Relaxed structures: P-31m Li2ZrF6(10-10) on R-3c AlF3(10-14)

3 cells of Li2ZrF6(10-10) on 2 of AlF3(10-14), with [1-210] along [1-210]; the film is strained by +0.1% and −2.2% in the plane and +1.1% along its normal. The learned potential PET-MAD placed the film on the substrate, for up to three pairs of terminations. DFT then relaxed up to 6 Å on each side of the interface, with the rest of the substrate held and the rest of the film rigid, and the same atoms of each slab alone.

The interface (32 Al, 186 F, 30 Li and 15 Zr atoms), relaxed in r2SCAN+rVV10:
263
Lattice="4.7951 0 0 0 13.851 0 0 0 56" pbc="T T F"
F 1.64 1.26 7.478
F 3.118 4.708 7.457
F 1.64 8.185 7.478
F 3.118 11.633 7.457
Al 2.352 1.037 8.947
Al 2.439 4.495 8.942
Al 2.352 7.962 8.947
Al 2.439 11.421 8.942
F 2.897 2.757 9.046
F 1.907 6.22 9.045
F 2.897 9.682 9.046
F 1.907 13.146 9.045
F 3.873 0.62 9.806
F 0.923 4.078 9.805
F 3.873 7.545 9.806
F 0.923 11.003 9.805
F 1.403 1.332 10.415
F 3.395 4.795 10.405
F 1.403 8.257 10.415
F 3.395 11.721 10.405
Al 4.773 0.869 11.373
F 4.292 2.608 11.393
Al 0.021 4.331 11.371
F 0.5 6.071 11.393
Al 4.773 7.795 11.373
F 4.292 9.534 11.393
Al 0.021 11.257 11.371
F 0.5 12.996 11.393
F 3.322 0.449 12.338
F 1.47 3.911 12.339
F 3.322 7.375 12.338
F 1.47 10.837 12.339
F 0.932 1.129 12.889
F 3.861 4.591 12.887
F 0.932 8.054 12.889
F 3.861 11.517 12.887
Al 2.398 0.713 13.867
F 2.882 2.445 13.867
Al 2.398 4.176 13.867
F 1.913 5.907 13.867
Al 2.398 7.639 13.867
F 2.882 9.37 13.867
Al 2.398 11.101 13.867
F 1.913 12.833 13.867
F 3.839 0.306 14.862
F 0.957 3.769 14.862
F 3.839 7.232 14.862
F 0.957 10.695 14.862
F 1.441 0.977 15.366
F 3.354 4.44 15.366
F 1.441 7.903 15.366
F 3.354 11.366 15.366
Al 0 0.571 16.361
F 4.311 2.302 16.361
Al 0 4.033 16.361
F 0.484 5.765 16.361
Al 0 7.496 16.361
F 4.311 9.227 16.361
Al 0 10.959 16.361
F 0.484 12.69 16.361
F 3.354 0.164 17.356
F 1.441 3.627 17.356
F 3.354 7.089 17.356
F 1.441 10.552 17.356
F 0.957 0.835 17.86
F 3.839 4.298 17.86
F 0.957 7.76 17.86
F 3.839 11.223 17.86
Al 2.398 0.428 18.855
F 2.882 2.159 18.855
Al 2.398 3.891 18.855
F 1.913 5.622 18.855
Al 2.398 7.354 18.855
F 2.882 9.085 18.855
Al 2.398 10.816 18.855
F 1.913 12.548 18.855
F 3.839 0.021 19.85
F 0.957 3.484 19.85
F 3.839 6.947 19.85
F 0.957 10.409 19.85
F 1.441 0.692 20.354
F 3.354 4.155 20.354
F 1.441 7.618 20.354
F 3.354 11.08 20.354
Al 0 0.285 21.35
F 4.311 2.017 21.35
Al 0 3.748 21.35
F 0.484 5.479 21.35
Al 0 7.211 21.35
F 4.311 8.942 21.35
Al 0 10.674 21.35
F 0.484 12.405 21.35
F 1.459 3.342 22.312
F 3.341 6.801 22.345
F 3.325 13.725 22.299
F 1.443 10.264 22.371
F 0.957 0.547 22.847
F 3.86 4.016 22.866
F 0.936 7.472 22.866
F 3.845 10.931 22.861
Al 2.408 0.131 23.834
F 2.896 1.876 23.826
Al 2.396 3.596 23.814
F 1.889 5.322 23.84
Al 2.369 7.06 23.861
F 2.88 8.78 23.879
Al 2.424 10.523 23.881
F 1.921 12.249 23.879
F 3.926 13.554 24.684
F 0.935 3.136 24.758
F 3.833 6.634 24.808
F 0.982 10.083 24.861
F 1.456 0.434 25.349
F 3.303 3.892 25.359
F 1.401 7.291 25.41
F 3.416 10.755 25.39
F 4.198 1.71 26.2
Al 4.785 3.39 26.236
F 0.535 5.095 26.274
F 0.613 12.134 26.345
Al 4.756 13.82 26.261
Al 4.712 6.828 26.356
Al 0.096 10.385 26.389
F 4.264 8.596 26.498
F 3.321 13.331 27.047
F 3.281 6.341 27.248
F 1.331 2.866 27.33
F 1.44 9.86 27.363
F 0.728 0.519 27.907
F 3.994 3.623 27.886
F 3.947 10.756 27.9
F 0.759 6.767 28.021
Li 2.601 4.853 28.143
Li 2.755 9.169 28.332
Li 2.277 13.409 28.411
F 1.155 12.086 29.11
F 3.31 1.49 29.158
Zr 0.347 2.231 29.229
F 4.521 8.807 29.284
F 1.623 3.804 29.577
F 3.438 12.817 29.663
F 3.6 5.555 29.758
Zr 0.194 6.956 30.03
F 2.045 7.749 29.974
Zr 4.521 11.118 29.974
F 2.717 10.256 30.09
F 1.098 0.925 30.553
F 4.29 3.182 30.841
Li 2.662 4.346 31.109
Li 2.743 13.628 31.233
F 1.026 5.639 31.302
Li 2.422 8.97 31.421
F 0.685 9.97 31.366
F 4.077 7.775 31.58
F 4.382 12.232 31.669
F 3.408 0.899 32.715
F 1.807 3.184 32.7
Li 0.229 4.36 32.655
F 3.363 5.431 32.766
F 1.706 7.844 32.808
Li 0.111 8.988 32.849
F 3.27 10.022 32.801
F 1.895 12.541 32.751
Li 0.208 13.527 32.822
F 0.961 0.849 34.189
Zr 2.584 2.05 34.19
F 4.205 3.256 34.19
F 0.961 5.466 34.189
Zr 2.584 6.667 34.19
F 4.205 7.873 34.19
F 0.961 10.083 34.189
Zr 2.584 11.284 34.19
F 4.205 12.49 34.19
F 3.369 0.867 35.626
F 1.797 3.234 35.626
Li 0.186 4.359 35.623
F 3.369 5.484 35.626
F 1.797 7.851 35.626
Li 0.186 8.976 35.623
F 3.369 10.101 35.626
F 1.797 12.468 35.626
Li 0.186 13.593 35.623
F 0.97 0.871 37.044
F 0.97 5.488 37.044
F 0.97 10.105 37.044
F 4.195 3.236 37.051
Li 2.583 4.359 37.05
F 4.195 7.853 37.051
Li 2.583 8.976 37.05
F 4.195 12.47 37.051
Li 2.583 13.594 37.05
F 3.358 0.849 38.484
Zr 0.186 2.05 38.485
F 1.807 3.256 38.485
F 3.358 5.466 38.484
Zr 0.186 6.667 38.485
F 1.807 7.873 38.485
F 3.358 10.083 38.484
Zr 0.186 11.284 38.485
F 1.807 12.49 38.485
F 0.971 0.867 39.921
F 4.195 3.234 39.921
Li 2.583 4.359 39.918
F 0.971 5.484 39.921
F 4.195 7.851 39.921
Li 2.583 8.976 39.918
F 0.971 10.101 39.921
F 4.195 12.468 39.921
Li 2.583 13.593 39.918
F 3.367 0.871 41.339
F 1.797 3.236 41.346
Li 0.185 4.359 41.345
F 3.367 5.488 41.339
F 1.797 7.853 41.346
Li 0.185 8.976 41.345
F 3.367 10.105 41.339
F 1.797 12.47 41.346
Li 0.185 13.594 41.345
F 0.961 0.849 42.779
Zr 2.584 2.05 42.78
F 4.205 3.256 42.78
F 0.961 5.466 42.779
Zr 2.584 6.667 42.78
F 4.205 7.873 42.78
F 0.961 10.083 42.779
Zr 2.584 11.284 42.78
F 4.205 12.49 42.78
F 3.377 0.862 44.21
F 1.788 3.237 44.211
Li 0.187 4.357 44.222
F 3.377 5.479 44.21
F 1.788 7.854 44.211
Li 0.187 8.974 44.222
F 3.377 10.095 44.21
F 1.788 12.472 44.211
Li 0.187 13.591 44.222
Li 2.583 4.362 45.614
Li 2.583 8.979 45.614
Li 2.583 13.595 45.614
F 0.978 0.872 45.671
F 4.186 3.23 45.672
F 0.978 5.489 45.671
F 4.186 7.847 45.672
F 0.978 10.106 45.671
F 4.186 12.464 45.672
F 3.393 0.812 47.088
Zr 0.185 2.051 47.121
F 1.77 3.291 47.09
F 3.393 5.429 47.088
Zr 0.185 6.668 47.121
F 1.77 7.908 47.09
F 3.393 10.046 47.088
Zr 0.185 11.285 47.121
F 1.77 12.525 47.09
Li 2.583 4.361 48.371
Li 2.583 8.978 48.371
Li 2.583 13.595 48.371
F 1.12 0.967 48.531
F 4.043 3.135 48.53
F 1.12 5.584 48.531
F 4.043 7.752 48.53
F 1.12 10.201 48.531
F 4.043 12.369 48.53

The strained slab of P-31m Li2ZrF6(10-10) alone (90 F, 30 Li and 15 Zr atoms), relaxed in r2SCAN+rVV10:
135
Lattice="4.7951 0 0 0 13.851 0 0 0 33.6" pbc="T T F"
F 0.948 0.949 6.761
F 3.893 3.123 6.761
F 0.948 5.566 6.761
F 3.892 7.739 6.761
F 0.947 10.183 6.76
F 3.893 12.358 6.761
Li 2.42 4.345 6.91
Li 2.419 8.962 6.91
Li 2.42 13.579 6.91
F 3.228 0.799 8.2
Zr 0.023 2.036 8.171
F 1.612 3.274 8.2
F 3.228 5.415 8.201
Zr 0.022 6.653 8.171
F 1.612 7.891 8.2
F 3.228 10.032 8.199
Zr 0.023 11.27 8.17
F 1.613 12.507 8.2
F 0.818 0.857 9.621
F 4.023 3.214 9.621
F 0.818 5.474 9.621
F 4.022 7.831 9.621
F 0.818 10.092 9.621
F 4.022 12.448 9.621
Li 2.421 4.343 9.671
Li 2.42 8.96 9.671
Li 2.42 13.578 9.67
F 3.216 0.847 11.078
F 1.626 3.223 11.079
Li 0.024 4.343 11.058
F 3.216 5.464 11.078
F 1.626 7.84 11.08
Li 0.023 8.961 11.059
F 3.216 10.081 11.078
F 1.626 12.457 11.079
Li 0.023 13.578 11.058
F 0.798 0.833 12.506
Zr 2.422 2.034 12.507
F 4.042 3.24 12.507
F 0.798 5.45 12.506
Zr 2.422 6.651 12.507
F 4.042 7.857 12.507
F 0.798 10.067 12.506
Zr 2.422 11.268 12.507
F 4.042 12.474 12.507
F 3.206 0.851 13.943
F 1.635 3.218 13.943
Li 0.024 4.343 13.94
F 3.206 5.468 13.943
F 1.635 7.835 13.943
Li 0.024 8.96 13.94
F 3.206 10.085 13.943
F 1.635 12.452 13.943
Li 0.024 13.577 13.94
F 0.808 0.855 15.361
F 4.033 3.22 15.369
Li 2.421 4.344 15.367
F 0.808 5.472 15.361
F 4.033 7.837 15.369
Li 2.421 8.961 15.367
F 0.808 10.089 15.361
F 4.033 12.454 15.369
Li 2.421 13.578 15.367
F 3.196 0.833 16.801
Zr 0.024 2.034 16.802
F 1.645 3.24 16.802
F 3.196 5.45 16.801
Zr 0.024 6.651 16.802
F 1.645 7.857 16.802
F 3.196 10.067 16.801
Zr 0.024 11.268 16.802
F 1.645 12.474 16.802
F 0.809 0.851 18.238
F 4.032 3.218 18.238
Li 2.421 4.343 18.235
F 0.809 5.468 18.238
F 4.032 7.835 18.238
Li 2.421 8.96 18.235
F 0.809 10.085 18.238
F 4.032 12.452 18.238
Li 2.421 13.577 18.235
F 3.205 0.855 19.656
F 1.635 3.22 19.664
Li 0.023 4.344 19.663
F 3.205 5.472 19.656
F 1.635 7.837 19.664
Li 0.023 8.961 19.663
F 3.205 10.089 19.656
F 1.635 12.454 19.664
Li 0.023 13.578 19.663
F 0.798 0.833 21.096
Zr 2.422 2.034 21.097
F 4.042 3.24 21.097
F 0.798 5.45 21.096
Zr 2.422 6.651 21.097
F 4.042 7.857 21.097
F 0.798 10.067 21.096
Zr 2.422 11.268 21.097
F 4.042 12.474 21.097
F 3.214 0.846 22.527
F 1.626 3.222 22.528
Li 0.024 4.341 22.539
F 3.214 5.463 22.527
F 1.626 7.839 22.528
Li 0.024 8.958 22.539
F 3.214 10.08 22.527
F 1.626 12.456 22.528
Li 0.024 13.575 22.539
Li 2.421 4.346 23.931
Li 2.421 8.963 23.931
Li 2.421 13.58 23.931
F 0.816 0.856 23.988
F 4.024 3.215 23.989
F 0.816 5.473 23.988
F 4.024 7.832 23.989
F 0.816 10.09 23.988
F 4.024 12.448 23.989
F 3.23 0.796 25.405
Zr 0.022 2.035 25.438
F 1.608 3.276 25.407
F 3.23 5.413 25.405
Zr 0.022 6.652 25.438
F 1.608 7.893 25.407
F 3.23 10.03 25.405
Zr 0.022 11.269 25.438
F 1.608 12.509 25.407
Li 2.42 4.345 26.688
Li 2.42 8.962 26.688
Li 2.42 13.579 26.688
F 0.957 0.951 26.848
F 3.881 3.119 26.847
F 0.957 5.568 26.848
F 3.881 7.736 26.847
F 0.957 10.185 26.848
F 3.881 12.353 26.847

The interface (32 Al, 186 F, 30 Li and 15 Zr atoms), relaxed in r2SCAN+rVV10:
263
Lattice="4.7951 0 0 0 13.851 0 0 0 56" pbc="T T F"
F 1.798 1.222 7.249
F 2.829 4.644 7.186
F 1.798 8.148 7.249
F 2.829 11.57 7.186
Al 2.382 1.036 8.772
Al 2.395 4.487 8.758
Al 2.382 7.962 8.772
Al 2.395 11.413 8.758
F 2.905 2.762 8.89
F 1.914 6.228 8.893
F 2.905 9.688 8.89
F 1.914 13.153 8.893
F 3.902 0.614 9.622
F 0.896 4.067 9.624
F 3.902 7.539 9.622
F 0.896 10.992 9.624
F 1.41 1.339 10.23
F 3.389 4.794 10.204
F 1.41 8.264 10.23
F 3.389 11.719 10.204
Al 4.785 0.865 11.191
F 4.296 2.599 11.221
Al 0.007 4.33 11.187
F 0.505 6.067 11.21
Al 4.785 7.79 11.191
F 4.296 9.525 11.221
Al 0.007 11.255 11.187
F 0.505 12.992 11.21
F 3.327 0.437 12.154
F 1.463 3.915 12.162
F 3.327 7.362 12.154
F 1.463 10.84 12.162
F 0.936 1.125 12.705
F 3.845 4.593 12.696
F 0.936 8.051 12.705
F 3.845 11.519 12.696
Al 2.398 0.713 13.683
F 2.882 2.445 13.683
Al 2.398 4.176 13.683
F 1.913 5.907 13.683
Al 2.398 7.639 13.683
F 2.882 9.37 13.683
Al 2.398 11.101 13.683
F 1.913 12.833 13.683
F 3.839 0.306 14.678
F 0.957 3.769 14.678
F 3.839 7.232 14.678
F 0.957 10.695 14.678
F 1.441 0.977 15.182
F 3.354 4.44 15.182
F 1.441 7.903 15.182
F 3.354 11.366 15.182
Al 0 0.571 16.177
F 4.311 2.302 16.177
Al 0 4.033 16.177
F 0.484 5.765 16.177
Al 0 7.496 16.177
F 4.311 9.227 16.177
Al 0 10.959 16.177
F 0.484 12.69 16.177
F 3.354 0.164 17.172
F 1.441 3.627 17.172
F 3.354 7.089 17.172
F 1.441 10.552 17.172
F 0.957 0.835 17.677
F 3.839 4.298 17.677
F 0.957 7.76 17.677
F 3.839 11.223 17.677
Al 2.398 0.428 18.672
F 2.882 2.159 18.672
Al 2.398 3.891 18.672
F 1.913 5.622 18.672
Al 2.398 7.354 18.672
F 2.882 9.085 18.672
Al 2.398 10.816 18.672
F 1.913 12.548 18.672
F 3.839 0.021 19.667
F 0.957 3.484 19.667
F 3.839 6.947 19.667
F 0.957 10.409 19.667
F 1.441 0.692 20.171
F 3.354 4.155 20.171
F 1.441 7.618 20.171
F 3.354 11.08 20.171
Al 0 0.285 21.166
F 4.311 2.017 21.166
Al 0 3.748 21.166
F 0.484 5.479 21.166
Al 0 7.211 21.166
F 4.311 8.942 21.166
Al 0 10.674 21.166
F 0.484 12.405 21.166
F 3.324 13.722 22.112
F 3.354 6.822 22.176
F 1.448 10.258 22.155
F 1.312 3.367 22.36
F 3.711 4.054 22.555
F 0.934 0.551 22.672
F 0.957 7.466 22.699
F 3.864 10.941 22.676
Al 2.396 0.165 23.628
F 2.88 1.872 23.622
Al 2.405 10.553 23.631
F 1.915 12.275 23.618
Al 2.413 7.073 23.689
F 2.896 8.823 23.678
Al 2.463 3.618 23.782
F 1.943 5.354 23.786
F 3.896 13.627 24.536
F 3.894 6.699 24.647
F 1.009 10.151 24.685
F 3.796 3.815 24.94
F 1.356 3.22 25.144
F 1.498 0.415 25.171
F 3.326 10.859 25.155
F 1.549 7.375 25.262
F 0.662 12.165 26.04
Al 4.785 13.839 26.047
Al 0.031 6.948 26.12
F 4.537 8.737 26.146
Al 4.763 10.515 26.076
F 0.643 5.299 26.258
F 4.614 1.715 26.428
Al 0.04 3.568 26.43
F 3.479 13.428 27.034
F 3.423 3.972 27.321
F 3.741 6.744 27.378
F 4.349 10.682 27.668
F 0.874 3.41 28.026
Li 3.311 5.3 28.599
F 2.207 1.343 28.689
F 1.665 6.088 28.742
F 0.55 13.093 28.727
Li 3.625 0.155 28.812
F 0.38 8.456 28.828
F 2.044 10.689 28.786
Li 3.627 9.598 28.965
F 4.469 1.498 29.992
Zr 1.359 2.595 29.956
F 2.866 3.908 30.002
F 4.244 6.114 30.159
Zr 1.111 7.27 30.247
F 2.771 8.435 30.208
Zr 1.228 11.86 30.155
F 2.909 13.009 30.213
F 4.399 10.684 30.315
F 0.462 3.823 31.315
F 2.08 1.5 31.461
Li 3.604 4.915 31.526
Li 3.67 0.347 31.579
F 1.973 6.039 31.609
F 2.006 10.701 31.635
F 0.478 13.13 31.573
F 0.345 8.451 31.692
Li 3.573 9.577 31.671
Li 1.236 0.341 33.007
F 4.438 1.492 33.009
F 2.829 3.804 32.997
Li 1.218 4.928 32.993
F 4.396 6.047 33.027
Li 1.204 9.586 33.039
F 2.85 13.101 33.038
F 2.785 8.443 33.05
F 4.413 10.69 33.051
F 1.994 1.442 34.454
Zr 3.617 2.644 34.455
F 0.443 3.849 34.455
F 1.994 6.059 34.454
Zr 3.617 7.261 34.455
F 0.443 8.466 34.455
F 1.994 10.677 34.454
Zr 3.617 11.878 34.455
F 0.443 13.083 34.455
Li 1.219 0.335 35.888
F 4.402 1.461 35.891
F 2.83 3.827 35.891
Li 1.219 4.952 35.888
F 4.402 6.078 35.891
F 2.83 8.444 35.891
Li 1.219 9.569 35.888
F 4.402 10.695 35.891
F 2.83 13.062 35.891
Li 3.616 0.336 37.315
F 2.003 1.465 37.309
F 0.433 3.829 37.316
Li 3.616 4.953 37.315
F 2.003 6.082 37.309
F 0.433 8.446 37.316
Li 3.616 9.57 37.315
F 2.003 10.699 37.309
F 0.433 13.063 37.316
F 4.391 1.442 38.749
Zr 1.22 2.644 38.75
F 4.391 6.059 38.749
Zr 1.22 7.261 38.75
F 4.391 10.677 38.749
Zr 1.22 11.878 38.75
F 2.84 3.849 38.75
F 2.84 8.466 38.75
F 2.84 13.083 38.75
Li 3.617 0.335 40.183
F 2.004 1.461 40.186
F 0.433 3.827 40.186
Li 3.617 4.952 40.183
F 2.004 6.078 40.186
F 0.433 8.444 40.186
Li 3.617 9.569 40.183
F 2.004 10.695 40.186
F 0.433 13.062 40.186
Li 1.218 0.336 41.61
F 4.401 1.465 41.604
F 2.831 3.829 41.611
Li 1.218 4.953 41.61
F 4.401 6.082 41.604
F 2.831 8.446 41.611
Li 1.218 9.57 41.61
F 4.401 10.699 41.604
F 2.831 13.063 41.611
F 1.994 1.442 43.044
Zr 3.617 2.644 43.045
F 0.443 3.849 43.045
F 1.994 6.059 43.044
Zr 3.617 7.261 43.045
F 0.443 8.466 43.045
F 1.994 10.677 43.044
Zr 3.617 11.878 43.045
F 0.443 13.083 43.045
Li 1.22 0.334 44.487
F 4.41 1.455 44.475
F 2.821 3.831 44.476
Li 1.22 4.95 44.487
F 4.41 6.072 44.475
F 2.821 8.448 44.476
Li 1.22 9.568 44.487
F 4.41 10.689 44.475
F 2.821 13.065 44.476
Li 3.616 0.338 45.879
F 2.011 1.465 45.936
F 0.424 3.824 45.937
Li 3.616 4.955 45.879
F 2.011 6.082 45.936
F 0.424 8.441 45.937
Li 3.616 9.572 45.879
F 2.011 10.699 45.936
F 0.424 13.058 45.937
F 4.426 1.406 47.353
Zr 1.218 2.645 47.386
F 2.804 3.885 47.355
F 4.426 6.023 47.353
Zr 1.218 7.262 47.386
F 2.804 8.502 47.355
F 4.426 10.64 47.353
Zr 1.218 11.879 47.386
F 2.804 13.119 47.355
Li 3.616 0.337 48.636
Li 3.616 4.954 48.636
Li 3.616 9.571 48.636
F 2.153 1.561 48.796
F 0.281 3.728 48.795
F 2.153 6.178 48.796
F 0.281 8.345 48.795
F 2.153 10.795 48.796
F 0.281 12.962 48.795

The interface (32 Al, 186 F, 30 Li and 15 Zr atoms), relaxed in r2SCAN+rVV10:
263
Lattice="4.7951 0 0 0 13.851 0 0 0 56" pbc="T T F"
F 2.07 1.108 7.226
F 2.07 8.033 7.226
F 3.202 4.782 7.463
F 3.202 11.707 7.463
Al 2.38 1 8.836
Al 2.38 7.926 8.836
Al 2.411 4.502 8.893
Al 2.411 11.427 8.893
F 2.834 2.754 8.956
F 1.82 6.205 8.977
F 2.834 9.68 8.956
F 1.82 13.13 8.977
F 3.875 0.606 9.731
F 0.88 4.073 9.73
F 3.875 7.532 9.731
F 0.88 10.998 9.73
F 1.381 1.327 10.283
F 1.381 8.252 10.283
F 3.361 4.785 10.363
F 3.361 11.711 10.363
Al 4.777 0.862 11.296
F 4.283 2.594 11.314
Al 0.012 4.321 11.306
F 0.49 6.06 11.328
Al 4.777 7.787 11.296
F 4.283 9.52 11.314
Al 0.012 11.247 11.306
F 0.49 12.986 11.328
F 3.314 0.455 12.264
F 1.481 3.909 12.265
F 3.314 7.38 12.264
F 1.481 10.834 12.265
F 0.957 1.135 12.794
F 3.853 4.587 12.819
F 0.957 8.061 12.794
F 3.853 11.512 12.819
Al 2.398 0.713 13.799
F 2.882 2.445 13.799
Al 2.398 4.176 13.799
F 1.913 5.907 13.799
Al 2.398 7.639 13.799
F 2.882 9.37 13.799
Al 2.398 11.101 13.799
F 1.913 12.833 13.799
F 3.839 0.306 14.794
F 0.957 3.769 14.794
F 3.839 7.232 14.794
F 0.957 10.695 14.794
F 1.441 0.977 15.299
F 3.354 4.44 15.299
F 1.441 7.903 15.299
F 3.354 11.366 15.299
Al 0 0.571 16.294
F 4.311 2.302 16.294
Al 0 4.033 16.294
F 0.484 5.765 16.294
Al 0 7.496 16.294
F 4.311 9.227 16.294
Al 0 10.959 16.294
F 0.484 12.69 16.294
F 3.354 0.164 17.289
F 1.441 3.627 17.289
F 3.354 7.089 17.289
F 1.441 10.552 17.289
F 0.957 0.835 17.793
F 3.839 4.298 17.793
F 0.957 7.76 17.793
F 3.839 11.223 17.793
Al 2.398 0.428 18.788
F 2.882 2.159 18.788
Al 2.398 3.891 18.788
F 1.913 5.622 18.788
Al 2.398 7.354 18.788
F 2.882 9.085 18.788
Al 2.398 10.816 18.788
F 1.913 12.548 18.788
F 3.839 0.021 19.783
F 0.957 3.484 19.783
F 3.839 6.947 19.783
F 0.957 10.409 19.783
F 1.441 0.692 20.287
F 3.354 4.155 20.287
F 1.441 7.618 20.287
F 3.354 11.08 20.287
Al 0 0.285 21.282
F 4.311 2.017 21.282
Al 0 3.748 21.282
F 0.484 5.479 21.282
Al 0 7.211 21.282
F 4.311 8.942 21.282
Al 0 10.674 21.282
F 0.484 12.405 21.282
F 1.47 10.262 22.231
F 3.332 13.718 22.233
F 1.429 3.358 22.313
F 3.499 6.826 22.488
F 1.094 7.515 22.671
F 0.919 0.55 22.796
F 3.831 4.002 22.796
F 3.845 10.934 22.804
Al 2.401 0.16 23.712
Al 2.367 10.529 23.747
F 1.889 12.271 23.738
F 2.859 1.883 23.757
Al 2.406 3.631 23.849
F 1.944 5.354 23.791
Al 2.353 7.082 23.895
F 2.87 8.816 23.877
F 0.837 10.149 24.628
F 3.832 13.583 24.703
F 0.929 3.324 24.82
F 1.012 7.332 25.043
F 1.528 0.399 25.256
F 3.463 6.698 25.296
F 3.194 10.817 25.331
F 3.368 3.875 25.372
Al 0.057 0.085 26.117
F 4.182 1.696 26.103
Al 4.739 10.406 26.106
F 0.185 12.17 26.197
Al 0.016 3.408 26.426
F 4.157 8.771 26.365
Al 0.003 7.071 26.526
F 0.21 5.228 26.715
F 1.474 2.829 27.168
F 1.165 10.2 27.228
F 1.494 7.314 27.375
F 0.587 0.213 27.692
F 4.115 3.167 28.135
F 4.12 7.199 28.331
Li 1.552 1.501 28.539
F 2.972 0.321 28.696
F 2.665 5.077 28.76
Li 1.297 6.194 28.779
F 2.994 9.697 28.761
F 4.52 11.802 28.825
Li 1.346 10.75 28.913
F 2.007 2.61 30.02
Zr 3.562 3.878 30.034
F 0.39 5.064 30.032
Zr 3.638 8.409 30.061
F 0.541 9.496 30.122
F 0.532 0.439 30.228
F 1.99 7.251 30.165
F 2.088 11.882 30.203
Zr 3.757 13.063 30.153
F 4.432 2.663 31.399
Li 1.288 1.519 31.547
F 2.809 4.99 31.513
F 4.427 7.178 31.479
F 2.9 9.562 31.519
F 2.896 0.402 31.574
Li 1.23 6.12 31.576
Li 1.287 10.734 31.59
F 4.493 11.83 31.604
F 0.484 0.41 33.011
Li 3.668 1.504 32.962
F 2.064 2.651 32.966
F 0.451 4.984 32.984
Li 3.654 6.121 32.981
F 2.051 7.222 32.995
F 0.477 9.593 32.981
Li 3.683 10.737 32.984
F 2.074 11.835 33.016
F 2.89 0.398 34.418
F 4.441 2.608 34.417
Zr 1.27 3.81 34.417
F 2.89 5.015 34.418
F 4.441 7.225 34.417
Zr 1.27 8.427 34.417
F 2.89 9.632 34.418
F 4.441 11.842 34.417
Zr 1.27 13.044 34.417
F 0.483 0.377 35.854
Li 3.667 1.501 35.85
F 2.054 2.627 35.853
F 0.483 4.993 35.854
Li 3.667 6.118 35.85
F 2.054 7.244 35.853
F 0.483 9.61 35.854
Li 3.667 10.735 35.85
F 2.054 11.861 35.853
F 2.881 0.378 37.279
Li 1.268 1.502 37.278
F 4.451 2.631 37.272
F 2.881 4.995 37.279
Li 1.268 6.119 37.278
F 4.451 7.248 37.272
F 2.881 9.612 37.279
Li 1.268 10.736 37.278
F 4.451 11.865 37.272
F 0.493 0.398 38.713
F 2.044 2.608 38.712
Zr 3.667 3.81 38.712
F 0.493 5.015 38.713
F 2.044 7.225 38.712
Zr 3.667 8.427 38.712
F 0.493 9.632 38.713
F 2.044 11.842 38.712
Zr 3.667 13.044 38.712
F 2.88 0.377 40.149
Li 1.269 1.501 40.145
F 4.452 2.627 40.148
F 2.88 4.993 40.149
Li 1.269 6.118 40.145
F 4.452 7.244 40.148
F 2.88 9.61 40.149
Li 1.269 10.735 40.145
F 4.452 11.861 40.148
F 0.483 0.378 41.574
Li 3.666 1.502 41.573
F 2.053 2.631 41.567
F 0.483 4.995 41.574
Li 3.666 6.119 41.573
F 2.053 7.248 41.567
F 0.483 9.612 41.574
Li 3.666 10.736 41.573
F 2.053 11.865 41.567
F 2.89 0.398 43.008
F 4.441 2.608 43.007
Zr 1.27 3.81 43.007
F 2.89 5.015 43.008
F 4.441 7.225 43.007
Zr 1.27 8.427 43.007
F 2.89 9.632 43.008
F 4.441 11.842 43.007
Zr 1.27 13.044 43.007
F 0.474 0.38 44.438
Li 3.667 1.5 44.45
F 2.062 2.621 44.438
F 0.474 4.997 44.438
Li 3.667 6.117 44.45
F 2.062 7.238 44.438
F 0.474 9.614 44.438
Li 3.667 10.733 44.45
F 2.062 11.855 44.438
Li 1.269 1.504 45.842
Li 1.269 6.121 45.842
Li 1.269 10.738 45.842
F 2.872 0.373 45.9
F 4.459 2.631 45.898
F 2.872 4.99 45.9
F 4.459 7.248 45.898
F 2.872 9.607 45.9
F 4.459 11.865 45.898
F 0.456 0.434 47.318
F 2.078 2.572 47.315
Zr 3.666 3.811 47.349
F 0.456 5.051 47.318
F 2.078 7.189 47.315
Zr 3.666 8.428 47.349
F 0.456 9.668 47.318
F 2.078 11.806 47.315
Zr 3.666 13.045 47.349
Li 1.268 1.503 48.599
Li 1.268 6.12 48.599
Li 1.268 10.737 48.599
F 2.729 0.277 48.758
F 4.6 2.726 48.759
F 2.729 4.894 48.758
F 4.6 7.343 48.759
F 2.729 9.511 48.758
F 4.6 11.96 48.759
